Relaxed surfaces of V2WO6 (P42/mnm)

Miller indices refer to the conventional cell with roughly a = 4.6 Å, c = 8.9 Å. A slab's termination, or an adsorbate's site, needn't be the most stable one. Unless it was free, the lattice is the bulk crystal's, which may come from another functional.

A (100) slab (24 O, 8 V and 4 W atoms, net moment 1.9 μB), relaxed in RPBE:
36
Lattice="4.7205 0 0 0 8.7558 0 0 0 23.775" pbc="T T F"
O 0.576 7.394 7.234
O 0.398 4.299 7.257
O 0.812 1.444 7.401
W 0.234 0.002 8.392
V 0.14 3.007 8.36
V 0.066 5.834 8.466
O 3.709 1.444 9.042
O 3.737 7.35 9.181
O 3.722 4.382 9.313
O 1.411 2.965 9.719
O 1.427 5.792 9.708
O 1.468 8.732 9.733
V 2.471 1.555 10.671
V 2.46 7.201 10.704
W 2.428 4.36 10.782
O 3.452 0 11.615
O 3.458 2.933 11.661
O 3.439 5.807 11.671
O 1.098 1.445 12.114
O 1.079 7.327 12.104
O 1.092 4.378 12.16
W 0.068 0.018 12.993
V 0.11 2.823 13.104
V 0.1 5.933 13.071
O 3.829 4.402 14.042
O 3.772 1.413 14.056
O 3.787 7.342 14.067
O 1.362 8.752 14.462
O 1.377 5.784 14.594
O 1.349 2.934 14.733
V 2.426 7.299 15.309
V 2.501 1.37 15.415
W 2.594 4.376 15.383
O 3.172 2.934 16.374
O 2.758 0.079 16.518
O 2.936 5.74 16.541

A (100) slab with CO added as an adsorbate (1 C, 49 O, 16 V and 8 W atoms, net moment 3.9 μB), relaxed in RPBE with the first 36 atoms held:
74
Lattice="-9.4411 0 0 -4.7205 -8.7558 0 0 0 23.775" pbc="T T F"
O -9.044 -4.457 6.007
O -4.323 -4.457 6.007
O -8.865 -1.362 5.984
O -4.145 -1.362 5.984
O -13.35 -7.312 6.151
O -8.63 -7.312 6.151
W -13.928 -8.754 7.142
W -9.208 -8.754 7.142
V -9.301 -5.748 7.11
V -4.58 -5.748 7.11
V -9.375 -2.922 7.216
V -4.655 -2.922 7.216
O -10.452 -7.312 7.792
O -5.732 -7.312 7.792
O -5.704 -1.406 7.931
O -0.983 -1.406 7.931
O -10.44 -4.374 8.063
O -5.719 -4.374 8.063
O -8.03 -5.791 8.469
O -3.309 -5.791 8.469
O -8.014 -2.964 8.458
O -3.294 -2.964 8.458
O -7.973 -0.024 8.483
O -3.252 -0.024 8.483
V -11.691 -7.201 9.421
V -6.97 -7.201 9.421
W -11.733 -4.396 9.532
W -7.013 -4.396 9.532
V -6.981 -1.555 9.454
V -2.26 -1.555 9.454
O -10.704 -5.823 10.411
O -5.983 -5.823 10.411
O -10.722 -2.949 10.421
O -6.002 -2.949 10.421
O -5.989 0 10.365
O -1.269 0 10.365
O -13.064 -7.316 10.858
O -8.354 -7.308 10.869
O -8.353 -4.378 10.909
O -3.619 -4.373 10.918
O -8.371 -1.435 10.859
O -3.639 -1.426 10.86
W -14.08 -8.743 11.727
W -9.361 -8.735 11.732
V -9.368 -2.857 11.835
V -4.612 -2.832 11.841
V -9.353 -5.899 11.864
V -4.597 -5.931 11.867
O -10.377 -7.35 12.793
O -5.661 -7.343 12.803
O -10.384 -4.361 12.818
O -5.603 -4.358 12.802
O -5.645 -1.409 12.817
O -0.927 -1.404 12.797
O -8.071 -8.75 13.208
O -8.073 -0.007 13.202
O -8.068 -2.974 13.343
O -3.331 -2.951 13.399
O -3.339 -5.859 13.46
O -8.091 -5.814 13.476
V -11.652 -7.382 14.139
V -6.941 -7.375 14.15
W -6.858 -4.37 14.125
V -7.012 -1.451 14.053
V -2.261 -1.424 14.052
W -11.579 -4.362 14.233
O -10.925 -5.852 15.114
O -6.281 -5.813 15.128
O -11.004 -2.944 15.239
O -11.419 -8.672 15.261
O -6.687 -8.663 15.27
O -6.506 -3.011 15.295
C -3.642 -4.432 16.161
O -4.061 -4.463 17.215

A (100) slab with CO added as an adsorbate (1 C, 49 O, 16 V and 8 W atoms, net moment 4.5 μB), relaxed in RPBE with the first 36 atoms held:
74
Lattice="-9.4411 0 0 -4.7205 -8.7558 0 0 0 23.775" pbc="T T F"
O -9.044 -4.457 6.007
O -4.323 -4.457 6.007
O -8.865 -1.362 5.984
O -4.145 -1.362 5.984
O -13.35 -7.312 6.151
O -8.63 -7.312 6.151
W -13.928 -8.754 7.142
W -9.208 -8.754 7.142
V -9.301 -5.748 7.11
V -4.58 -5.748 7.11
V -9.375 -2.922 7.216
V -4.655 -2.922 7.216
O -10.452 -7.312 7.792
O -5.732 -7.312 7.792
O -5.704 -1.406 7.931
O -0.983 -1.406 7.931
O -10.44 -4.374 8.063
O -5.719 -4.374 8.063
O -8.03 -5.791 8.469
O -3.309 -5.791 8.469
O -8.014 -2.964 8.458
O -3.294 -2.964 8.458
O -7.973 -0.024 8.483
O -3.252 -0.024 8.483
V -11.691 -7.201 9.421
V -6.97 -7.201 9.421
W -11.733 -4.396 9.532
W -7.013 -4.396 9.532
V -6.981 -1.555 9.454
V -2.26 -1.555 9.454
O -10.704 -5.823 10.411
O -5.983 -5.823 10.411
O -10.722 -2.949 10.421
O -6.002 -2.949 10.421
O -5.989 0 10.365
O -1.269 0 10.365
O -13.071 -7.317 10.856
O -8.338 -7.312 10.863
O -8.353 -4.371 10.904
O -3.625 -4.382 10.908
O -8.371 -1.452 10.852
O -3.63 -1.434 10.872
W -9.362 -8.738 11.752
V -4.58 -5.968 11.822
V -9.327 -5.932 11.84
V -9.357 -2.813 11.825
V -4.606 -2.837 11.83
W -9.429 -0.048 11.782
O -10.39 -7.341 12.795
O -5.676 -7.35 12.773
O -10.33 -4.371 12.761
O -5.615 -4.369 12.768
O -5.637 -1.415 12.82
O -0.953 -1.41 12.814
O -12.79 -8.744 13.19
O -8.089 -8.722 13.242
O -8.073 -2.953 13.32
O -3.346 -3.037 13.378
O -3.372 -5.859 13.452
O -8.096 -5.794 13.474
V -7.022 -1.453 14.037
V -11.671 -7.4 14.139
V -6.923 -7.364 14.145
W -11.551 -4.399 14.11
W -6.849 -4.371 14.105
V -2.436 -1.445 14.264
O -11 -5.856 15.101
O -6.259 -5.781 15.114
O -11.419 -8.69 15.256
O -6.494 -8.545 15.276
O -11.094 -3.102 15.282
O -6.524 -3 15.269
C -3.715 -1.451 15.992
O -4.188 -1.446 17.03

A (100) slab (48 O, 16 V and 8 W atoms, net moment 3.9 μB), relaxed in RPBE with the first 36 atoms held:
72
Lattice="-9.4411 0 0 -4.7205 -8.7558 0 0 0 23.775" pbc="T T F"
O -9.044 -4.457 6.007
O -4.323 -4.457 6.007
O -8.865 -1.362 5.984
O -4.145 -1.362 5.984
O -13.35 -7.312 6.151
O -8.63 -7.312 6.151
W -13.928 -8.754 7.142
W -9.208 -8.754 7.142
V -9.301 -5.748 7.11
V -4.58 -5.748 7.11
V -9.375 -2.922 7.216
V -4.655 -2.922 7.216
O -10.452 -7.312 7.792
O -5.732 -7.312 7.792
O -5.704 -1.406 7.931
O -0.983 -1.406 7.931
O -10.44 -4.374 8.063
O -5.719 -4.374 8.063
O -8.03 -5.791 8.469
O -3.309 -5.791 8.469
O -8.014 -2.964 8.458
O -3.294 -2.964 8.458
O -7.973 -0.024 8.483
O -3.252 -0.024 8.483
V -11.691 -7.201 9.421
V -6.97 -7.201 9.421
W -11.733 -4.396 9.532
W -7.013 -4.396 9.532
V -6.981 -1.555 9.454
V -2.26 -1.555 9.454
O -10.704 -5.823 10.411
O -5.983 -5.823 10.411
O -10.722 -2.949 10.421
O -6.002 -2.949 10.421
O -5.989 0 10.365
O -1.269 0 10.365
O -13.064 -7.311 10.864
O -8.344 -7.312 10.866
O -8.349 -4.376 10.911
O -3.629 -4.377 10.91
O -8.362 -1.429 10.855
O -3.641 -1.428 10.856
W -14.094 -8.737 11.744
W -9.373 -8.738 11.742
V -9.342 -2.822 11.821
V -4.621 -2.825 11.822
V -9.331 -5.931 11.855
V -4.61 -5.934 11.854
O -10.389 -7.343 12.807
O -5.671 -7.343 12.807
O -10.333 -4.353 12.794
O -5.614 -4.355 12.791
O -5.654 -1.414 12.817
O -0.936 -1.415 12.818
O -8.08 -0.004 13.212
O -3.36 -0.004 13.215
O -8.064 -2.97 13.345
O -3.344 -2.973 13.346
O -8.094 -5.82 13.485
O -3.371 -5.823 13.482
W -11.568 -4.38 14.134
W -6.847 -4.379 14.133
V -7.015 -1.456 14.06
V -2.296 -1.457 14.059
V -11.661 -7.386 14.164
V -6.943 -7.387 14.165
O -10.992 -5.822 15.126
O -6.269 -5.82 15.124
O -11.406 -8.675 15.269
O -6.682 -8.675 15.269
O -6.506 -3.015 15.292
O -1.786 -3.016 15.292
